Relaxed surfaces of SiZnP2 (P-4m2)

Miller indices refer to the conventional cell with roughly a = 3.8 Å, c = 5.3 Å. A slab's termination, or an adsorbate's site, needn't be the most stable one. Unless it was free, the lattice is the bulk crystal's, which may come from another functional.

A (001) slab (12 P, 6 Si and 6 Zn atoms), relaxed in r2SCAN:
24
Lattice="5.2602 0 0 0 5.2602 0 0 0 30.31" pbc="T T F"
Zn 2.63 0 7.904
P 4.147 1.517 8.322
P 1.113 3.743 8.322
Si 0 0 9.69
Si 2.63 2.63 9.69
P 1.328 1.302 11.026
P 3.932 3.958 11.026
Zn 2.63 0 12.445
Zn 0 2.63 12.411
P 3.951 1.321 13.833
P 1.309 3.94 13.833
Si 0 0 15.155
Si 2.63 2.63 15.155
P 1.321 1.309 16.477
P 3.94 3.951 16.477
Zn 2.63 0 17.899
Zn 0 2.63 17.865
P 3.958 1.328 19.284
P 1.302 3.932 19.284
Si 0 0 20.62
Si 2.63 2.63 20.62
P 1.517 1.113 21.988
P 3.743 4.147 21.988
Zn 0 2.63 22.406

A (001) slab (6 P, 3 Si and 3 Zn atoms), relaxed in r2SCAN with the first 4 atoms held:
12
Lattice="3.7195 0 0 0 3.7195 0 0 0 28.9023" pbc="T T F"
P 1.86 0 12.427
Si 0 0 13.747
P 0 1.86 15.068
Zn 1.86 1.86 16.476
P 1.86 0 6.911
Si 0 0 8.261
P 0 1.86 9.618
Zn 1.86 1.86 11
P 1.86 0 17.904
Si 0 0 19.209
P 0 1.86 20.561
Zn 1.86 1.86 21.966

A (112) slab (14 P, 7 Si and 7 Zn atoms), relaxed in r2SCAN:
28
Lattice="5.2602 0 0 0 7.5792 0 0 0 25.3616" pbc="T T F"
P 1.408 0.027 6.692
P 1.135 4.013 6.933
Zn 2.333 2.039 7.341
Si 2.318 5.831 7.483
Zn 0.133 0.152 8.732
P 4.011 2.061 8.917
Si 0.041 3.92 8.903
P 4.04 5.817 8.892
P 1.346 0.259 10.79
Si 2.702 2.089 10.801
P 1.39 3.959 10.756
Zn 2.666 5.92 10.81
Si 0.063 0.278 12.681
P 4.015 2.142 12.662
Zn 0.08 4.067 12.681
P 4.015 5.993 12.7
P 1.346 0.297 14.571
Zn 2.666 2.215 14.552
P 1.39 4.176 14.605
Si 2.702 6.046 14.56
P 4.011 6.074 16.444
P 4.04 2.318 16.469
Si 0.041 4.215 16.459
Zn 0.133 0.404 16.629
Si 2.318 2.304 17.879
Zn 2.333 6.096 18.021
P 1.135 4.121 18.429
P 1.408 0.529 18.669
